Relaxed structures from a DFT study of pyridine adsorbed on amorphous SiO2 with 4.1 Si-CH3 per nm²

They can include metastable forms and reference structures, such as a clean host or a free molecule. Learned potentials proposed many of the starting structures, and made any amorphous part.

A slab (C11H29NO54Si29), relaxed in r2SCAN+rVV10 with the first 34 atoms held:
124
Lattice="12.0481 0 0 -0.1842 12.0409 0 0 0 32" pbc="T T F"
H 6.495 8.504 5
H 1.397 2.37 5.221
H 5.891 4.253 5.189
H 11.44 11.547 5.236
O 0.269 11.591 5.618
O 0.771 2.226 5.933
O 8.161 3.645 6.092
H 10.633 4.226 6.212
Si 6.606 3.958 6.436
Si 6.571 8.685 6.449
Si 0.771 0.764 6.654
O 7.192 10.182 6.744
H 2.94 4.14 6.884
Si 9.444 3.98 7.027
O 5.941 2.668 7.147
O 7.549 7.546 7.092
O 5.076 8.57 7.086
O 2.237 0.405 7.21
O 6.488 5.182 7.481
O 9.145 0.083 7.704
O 11.695 0.874 7.784
O 9.067 5.368 7.81
O 3.884 10.753 7.875
O 9.703 2.679 7.951
Si 7.654 6.183 7.968
Si 7.948 10.878 8
Si 3.326 0.06 8.346
Si 10.2 1.178 8.301
Si 4.285 9.267 8.312
O 8.806 9.659 8.647
O 2.967 8.441 8.835
O 6.863 11.426 9.101
O 5.329 9.28 9.562
O 2.308 11.819 9.685
Si 3.003 4.311 8.333
O 3.009 5.904 8.483
O 4.469 1.164 8.66
Si 5.358 2.516 8.668
O 4.368 3.742 8.99
O 1.776 3.643 9.156
O 7.329 6.446 9.532
Si 2.842 7.033 9.596
O 6.502 2.612 9.832
O 10.338 1.085 9.899
Si 9.214 9.478 10.206
O 1.407 6.819 10.321
O 10.688 10.051 10.444
O 11.696 3.287 10.549
O 4.131 7.04 10.599
Si 1.264 3.357 10.669
O 9.037 7.965 10.715
Si 7.107 11.456 10.711
O 9.018 3.149 10.793
Si 10.441 2.343 10.918
Si 4.975 8.407 10.919
Si 7.59 2.397 11.022
Si 7.697 7.084 10.971
Si 2.011 0.332 11.12
O 7.951 0.832 11.054
O 8.184 10.338 11.096
O 1.951 1.964 11.184
O 0.327 11.868 11.343
O 6.413 7.959 11.513
O 1.624 4.61 11.664
Si 11.448 10.622 11.748
O 5.882 11.253 11.745
Si 1.157 6.175 11.8
O 3.978 9.276 11.849
H 5.046 4.615 12.055
O 8.032 6.003 12.102
O 0.335 9.383 12.189
O 2.788 11.696 12.245
O 10.737 1.795 12.395
H 4.48 2.198 12.422
O 7.103 2.708 12.54
O 11.72 6.224 12.453
O 1.95 7.24 12.763
C 4.455 4.296 12.906
Si 3.382 10.336 12.927
O 10.414 11.215 12.865
C 4.136 2.962 13.108
H 10.407 4.344 13.171
H 8.909 3.503 13.27
Si 1.166 8.575 13.319
Si 6.005 11.2 13.408
Si 10.351 0.679 13.505
Si 8.584 5.88 13.648
C 9.486 4.274 13.749
H 4.213 6.285 13.689
H 7.112 9.068 13.662
H 8.314 10.346 13.724
C 3.99 5.231 13.822
O 6.253 0.673 13.947
O 8.799 0.986 13.887
Si 7.386 1.818 13.916
O 2.27 9.61 13.856
O 4.56 10.702 13.942
Si 11.327 6.68 14.013
O 9.739 7.012 13.975
C 7.308 10.075 14.033
C 3.374 2.617 14.214
H 3.122 1.582 14.414
O 0.074 8.07 14.388
H 0.429 0.74 14.703
H 6.398 5.428 14.702
H 6.764 7.15 14.679
H 9.739 3.967 14.762
C 7.196 6.158 14.828
H 11.95 4.43 14.889
N 3.248 4.92 14.886
C 11.428 0.86 14.982
C 2.954 3.629 15.067
H 7.263 10.053 15.125
C 11.921 5.452 15.261
H 11.309 1.843 15.441
C 7.133 2.77 15.466
H 6.119 3.177 15.467
H 0.891 5.731 15.542
H 11.195 0.102 15.733
H 7.83 3.577 15.663
H 2.352 3.396 15.942
H 7.55 6.106 15.861
H 11.303 5.475 16.162
H 7.194 2.053 16.289

A slab (C11H29NO54Si29), relaxed in r2SCAN+rVV10 with the first 34 atoms held:
124
Lattice="12.0481 0 0 -0.1842 12.0409 0 0 0 32" pbc="T T F"
H 6.495 8.504 5
H 1.397 2.37 5.221
H 5.891 4.253 5.189
H 11.44 11.547 5.236
O 0.269 11.591 5.618
O 0.771 2.226 5.933
O 8.161 3.645 6.092
H 10.633 4.226 6.212
Si 6.606 3.958 6.436
Si 6.571 8.685 6.449
Si 0.771 0.764 6.654
O 7.192 10.182 6.744
H 2.94 4.14 6.884
Si 9.444 3.98 7.027
O 5.941 2.668 7.147
O 7.549 7.546 7.092
O 5.076 8.57 7.086
O 2.237 0.405 7.21
O 6.488 5.182 7.481
O 9.145 0.083 7.704
O 11.695 0.874 7.784
O 9.067 5.368 7.81
O 3.884 10.753 7.875
O 9.703 2.679 7.951
Si 7.654 6.183 7.968
Si 7.948 10.878 8
Si 3.326 0.06 8.346
Si 10.2 1.178 8.301
Si 4.285 9.267 8.312
O 8.806 9.659 8.647
O 2.967 8.441 8.835
O 6.863 11.426 9.101
O 5.329 9.28 9.562
O 2.308 11.819 9.685
Si 3.004 4.312 8.333
O 3.013 5.905 8.482
O 4.47 1.163 8.66
Si 5.358 2.515 8.668
O 4.368 3.742 8.991
O 1.776 3.646 9.156
O 7.329 6.445 9.533
Si 2.843 7.033 9.595
O 6.502 2.611 9.832
O 10.338 1.085 9.899
Si 9.214 9.478 10.206
O 1.406 6.817 10.317
O 10.687 10.052 10.444
O 11.696 3.287 10.547
O 4.131 7.04 10.599
Si 1.263 3.358 10.668
O 9.037 7.965 10.715
Si 7.107 11.456 10.711
O 9.019 3.15 10.79
Si 10.441 2.344 10.917
Si 4.974 8.408 10.919
Si 7.591 2.397 11.021
Si 7.696 7.084 10.972
Si 2.01 0.333 11.119
O 7.952 0.831 11.054
O 8.183 10.337 11.096
O 1.95 1.966 11.183
O 0.325 11.871 11.341
O 6.413 7.959 11.513
O 1.62 4.611 11.664
Si 11.447 10.624 11.747
O 5.881 11.255 11.745
Si 1.155 6.177 11.797
O 3.978 9.277 11.849
H 5.065 4.631 11.988
O 8.03 6.005 12.105
O 0.335 9.386 12.188
O 2.787 11.697 12.244
O 10.734 1.797 12.394
H 4.491 2.219 12.374
O 11.717 6.228 12.449
O 7.108 2.708 12.54
C 4.48 4.32 12.846
O 1.947 7.243 12.759
Si 3.382 10.338 12.927
O 10.413 11.217 12.864
C 4.156 2.989 13.058
H 10.406 4.346 13.17
H 8.91 3.504 13.271
Si 1.166 8.577 13.318
Si 6.004 11.203 13.407
Si 10.35 0.68 13.505
H 4.253 6.314 13.618
Si 8.583 5.881 13.651
H 7.11 9.07 13.663
H 8.313 10.347 13.724
C 9.486 4.275 13.75
C 4.026 5.262 13.759
O 6.252 0.676 13.945
O 8.8 0.987 13.89
Si 7.387 1.819 13.916
O 2.27 9.611 13.856
O 4.559 10.704 13.941
Si 11.328 6.682 14.011
O 9.74 7.012 13.977
C 7.307 10.077 14.033
C 3.401 2.653 14.172
H 3.145 1.621 14.38
O 0.073 8.072 14.386
H 0.431 0.741 14.699
H 6.4 5.434 14.715
H 6.77 7.155 14.688
H 9.742 3.97 14.762
N 3.291 4.96 14.832
C 7.2 6.162 14.836
H 11.954 4.43 14.882
C 11.43 0.86 14.98
C 2.993 3.672 15.023
H 7.262 10.056 15.125
C 11.932 5.453 15.253
H 11.311 1.843 15.44
C 7.131 2.773 15.464
H 6.118 3.183 15.461
H 0.907 5.731 15.519
H 11.199 0.101 15.731
H 7.829 3.578 15.663
H 2.397 3.447 15.904
H 7.56 6.11 15.866
H 11.327 5.48 16.162
H 7.187 2.057 16.288

A slab (C11H29NO54Si29), relaxed in r2SCAN+rVV10 with the first 34 atoms held:
124
Lattice="12.0481 0 0 -0.1842 12.0409 0 0 0 32" pbc="T T F"
H 6.495 8.504 5
H 1.397 2.37 5.221
H 5.891 4.253 5.189
H 11.44 11.547 5.236
O 0.269 11.591 5.618
O 0.771 2.226 5.933
O 8.161 3.645 6.092
H 10.633 4.226 6.212
Si 6.606 3.958 6.436
Si 6.571 8.685 6.449
Si 0.771 0.764 6.654
O 7.192 10.182 6.744
H 2.94 4.14 6.884
Si 9.444 3.98 7.027
O 5.941 2.668 7.147
O 7.549 7.546 7.092
O 5.076 8.57 7.086
O 2.237 0.405 7.21
O 6.488 5.182 7.481
O 9.145 0.083 7.704
O 11.695 0.874 7.784
O 9.067 5.368 7.81
O 3.884 10.753 7.875
O 9.703 2.679 7.951
Si 7.654 6.183 7.968
Si 7.948 10.878 8
Si 3.326 0.06 8.346
Si 10.2 1.178 8.301
Si 4.285 9.267 8.312
O 8.806 9.659 8.647
O 2.967 8.441 8.835
O 6.863 11.426 9.101
O 5.329 9.28 9.562
O 2.308 11.819 9.685
Si 2.999 4.308 8.334
O 2.998 5.901 8.485
O 4.469 1.164 8.659
Si 5.356 2.517 8.667
O 4.366 3.743 8.99
O 1.774 3.633 9.156
O 7.328 6.448 9.53
Si 2.842 7.033 9.597
O 6.503 2.615 9.827
O 10.336 1.086 9.9
Si 9.217 9.48 10.206
O 1.41 6.824 10.331
O 10.692 10.048 10.446
O 11.698 3.284 10.557
O 4.136 7.035 10.595
Si 1.266 3.351 10.671
O 9.038 7.967 10.714
Si 7.106 11.455 10.711
O 9.015 3.146 10.803
Si 10.439 2.341 10.922
Si 4.977 8.404 10.917
Si 7.581 2.4 11.024
Si 7.698 7.085 10.969
Si 2.014 0.327 11.123
O 7.941 0.834 11.058
O 8.19 10.343 11.095
O 1.955 1.96 11.191
O 0.332 11.859 11.35
O 6.416 7.959 11.513
O 1.638 4.606 11.66
O 5.883 11.243 11.746
Si 1.165 6.169 11.805
O 3.975 9.269 11.847
Si 11.45 10.615 11.753
O 8.038 6 12.095
O 0.332 9.371 12.197
O 2.793 11.69 12.245
O 10.741 1.788 12.396
H 4.861 4.69 12.373
O 7.078 2.711 12.539
O 11.729 6.212 12.461
H 4.404 2.233 12.553
O 1.959 7.227 12.776
Si 3.384 10.328 12.927
O 10.415 11.21 12.868
C 4.311 4.28 13.212
H 10.404 4.334 13.167
C 4.052 2.921 13.31
H 8.901 3.499 13.262
Si 1.169 8.564 13.324
Si 6.006 11.194 13.408
Si 10.344 0.675 13.505
Si 8.585 5.876 13.641
C 9.481 4.267 13.744
H 7.117 9.066 13.667
H 8.317 10.345 13.724
O 6.247 0.668 13.945
O 8.79 0.987 13.872
Si 7.375 1.818 13.912
O 2.272 9.603 13.857
O 4.563 10.691 13.942
Si 11.328 6.668 14.02
O 9.741 7.006 13.971
C 7.312 10.073 14.035
C 3.842 5.115 14.219
H 4.022 6.185 14.17
C 3.341 2.454 14.407
O 0.081 8.055 14.396
H 3.139 1.397 14.528
H 6.748 7.14 14.648
H 0.411 0.737 14.721
H 6.393 5.415 14.662
H 9.732 3.958 14.756
C 7.183 6.151 14.805
H 11.955 4.418 14.885
C 11.407 0.855 14.992
H 7.269 10.054 15.127
N 3.155 4.684 15.279
C 11.898 5.434 15.272
C 2.915 3.372 15.357
H 11.284 1.838 15.45
C 7.134 2.763 15.468
H 6.117 3.161 15.487
H 0.852 5.713 15.603
H 11.169 0.096 15.74
H 7.827 3.574 15.658
H 7.517 6.098 15.844
H 11.244 5.433 16.148
H 2.354 3.043 16.228
H 7.214 2.043 16.287

A slab (C6H24O54Si29), relaxed in r2SCAN+rVV10 with the first 34 atoms held:
113
Lattice="12.0481 0 0 -0.1842 12.0409 0 0 0 28" pbc="T T F"
H 6.495 8.504 5
H 1.397 2.37 5.221
H 5.891 4.253 5.189
H 11.44 11.547 5.236
O 0.269 11.591 5.618
O 0.771 2.226 5.933
O 8.161 3.645 6.092
H 10.633 4.226 6.212
Si 6.606 3.958 6.436
Si 6.571 8.685 6.449
Si 0.771 0.764 6.654
O 7.192 10.182 6.744
H 2.94 4.14 6.884
Si 9.444 3.98 7.027
O 5.941 2.668 7.147
O 7.549 7.546 7.092
O 5.076 8.57 7.086
O 2.237 0.405 7.21
O 6.488 5.182 7.481
O 9.145 0.083 7.704
O 11.695 0.874 7.784
O 9.067 5.368 7.81
O 3.884 10.753 7.875
O 9.703 2.679 7.951
Si 7.654 6.183 7.968
Si 7.948 10.878 8
Si 3.326 0.06 8.346
Si 10.2 1.178 8.301
Si 4.285 9.267 8.312
O 8.806 9.659 8.647
O 2.967 8.441 8.835
O 6.863 11.426 9.101
O 5.329 9.28 9.562
O 2.308 11.819 9.685
Si 2.997 4.306 8.335
O 2.989 5.9 8.479
O 4.469 1.165 8.658
Si 5.356 2.518 8.666
O 4.366 3.745 8.985
O 1.779 3.631 9.172
O 7.332 6.455 9.527
Si 2.85 7.031 9.594
O 6.513 2.623 9.813
O 10.333 1.085 9.901
Si 9.224 9.485 10.203
O 1.422 6.817 10.338
O 10.703 10.048 10.438
O 11.709 3.271 10.582
O 4.148 7.028 10.581
Si 1.28 3.34 10.688
O 9.044 7.974 10.716
Si 7.105 11.454 10.711
O 9.017 3.141 10.819
Si 10.44 2.333 10.932
Si 4.982 8.397 10.916
Si 7.571 2.407 11.025
Si 7.706 7.088 10.963
Si 2.027 0.32 11.131
O 7.922 0.839 11.065
O 8.204 10.356 11.093
O 1.976 1.956 11.215
O 0.339 11.86 11.356
O 6.425 7.959 11.513
O 1.653 4.596 11.683
Si 11.458 10.612 11.748
O 5.883 11.218 11.742
Si 1.169 6.159 11.806
O 3.97 9.248 11.848
O 8.065 5.991 12.072
O 0.338 9.364 12.191
O 2.795 11.664 12.247
O 10.735 1.773 12.406
O 11.718 6.209 12.439
O 7.053 2.724 12.536
O 1.952 7.204 12.798
Si 3.384 10.307 12.931
O 10.415 11.196 12.863
H 10.4 4.32 13.168
H 8.925 3.447 13.288
Si 1.164 8.553 13.324
Si 5.997 11.187 13.404
Si 10.32 0.654 13.503
Si 8.57 5.842 13.625
H 7.113 9.072 13.697
H 8.319 10.346 13.712
O 8.759 0.969 13.849
C 9.481 4.242 13.75
O 6.21 0.669 13.926
Si 7.348 1.807 13.891
O 2.269 9.584 13.865
O 4.569 10.656 13.945
Si 11.323 6.654 14
O 9.73 6.958 14.001
C 7.317 10.086 14.042
O 0.059 8.047 14.385
H 6.3 5.429 14.461
H 6.741 7.128 14.606
C 7.112 6.108 14.726
H 0.357 0.716 14.778
H 9.743 3.963 14.768
H -0.045 4.398 14.834
C 11.345 0.823 15.018
H 7.288 10.089 15.134
C 11.959 5.414 15.223
H 11.198 1.795 15.491
C 7.122 2.745 15.457
H 6.106 3.142 15.489
H 0.922 5.713 15.505
H 7.814 3.558 15.64
H 11.091 0.049 15.745
H 7.355 5.965 15.78
H 11.357 5.406 16.134
H 7.213 2.024 16.273
